Relaxed surfaces of CoRuAlSi (F-43m)

Miller indices refer to the conventional cell with roughly a = 5.7 Å. A slab's termination, or an adsorbate's site, needn't be the most stable one. Unless it was free, the lattice is the bulk crystal's, which may come from another functional.

A (110) slab (4 Al, 4 Co, 4 Ru and 4 Si atoms), relaxed in RPBE:
16
Lattice="4.1085 0 0 0 5.8114 0 0 0 20.5828" pbc="T T F"
Al 0 4.286 7.01
Ru 2.054 0.024 7.233
Si 0 1.484 7.245
Co 2.054 2.878 7.328
Al 2.054 1.453 9.248
Si 2.054 4.388 9.2
Ru 0 2.927 9.325
Co 0 5.806 9.27
Ru 2.054 0.022 11.258
Co 2.054 2.9 11.313
Al 0 4.359 11.334
Si 0 1.482 11.383
Ru 0 2.93 13.349
Si 2.054 4.389 13.338
Co 0 5.783 13.255
Al 2.054 1.38 13.573

A (110) slab with H added as an adsorbate (8 Al, 8 Co, 1 H, 8 Ru and 8 Si atoms), relaxed in RPBE with the first 16 atoms held:
33
Lattice="4.1085 5.8114 0 -4.1085 5.8114 0 0 0 20.5828" pbc="T T F"
Al 0 4.286 5.76
Al 0 10.097 5.76
Si 0 1.484 5.995
Ru -2.054 5.835 5.983
Ru 2.054 5.835 5.983
Si 0 7.295 5.995
Co -2.054 8.689 6.078
Co 2.054 8.689 6.078
Si -2.054 4.388 7.95
Si 2.054 4.388 7.95
Co 0 5.806 8.02
Al -2.054 7.264 7.998
Al 2.054 7.264 7.998
Co 0 11.618 8.02
Ru 0 2.927 8.075
Ru 0 8.739 8.075
Ru -2.055 5.83 10.013
Ru 2.054 5.837 10.013
Si 0.004 1.482 10.127
Al 0 4.367 10.081
Si -0.004 7.291 10.111
Co -2.054 8.713 10.071
Co 2.052 8.71 10.08
Al 0 10.16 10.082
Co -0.009 5.824 12.022
Co -0.004 11.554 12
Ru 0.002 2.959 12.096
Si -2.063 4.398 12.115
Si 2.061 4.407 12.107
Ru -0.015 8.699 12.13
Al -2.11 7.186 12.284
Al 2.118 7.194 12.269
H 0.309 7.112 13.097

A (110) slab with H added as an adsorbate (8 Al, 8 Co, 1 H, 8 Ru and 8 Si atoms), relaxed in RPBE with the first 16 atoms held:
33
Lattice="4.1085 5.8114 0 -4.1085 5.8114 0 0 0 20.5828" pbc="T T F"
Al 0 4.286 5.76
Al 0 10.097 5.76
Si 0 1.484 5.995
Ru -2.054 5.835 5.983
Ru 2.054 5.835 5.983
Si 0 7.295 5.995
Co -2.054 8.689 6.078
Co 2.054 8.689 6.078
Si -2.054 4.388 7.95
Si 2.054 4.388 7.95
Co 0 5.806 8.02
Al -2.054 7.264 7.998
Al 2.054 7.264 7.998
Co 0 11.618 8.02
Ru 0 2.927 8.075
Ru 0 8.739 8.075
Ru -2.057 5.838 10.017
Ru 2.056 5.838 10.017
Si 0 1.444 10.12
Co -2.032 2.904 10.059
Co 2.032 2.904 10.059
Al 0 4.394 10.07
Si 0 7.298 10.119
Al 0 10.161 10.076
Co 0 5.8 12.008
Co 0 11.55 12.002
Ru 0 2.904 12.119
Si -2.047 4.367 12.09
Si 2.046 4.366 12.09
Ru 0 8.727 12.079
Al -2.067 7.203 12.343
Al 2.066 7.203 12.344
H 0.009 2.707 13.746
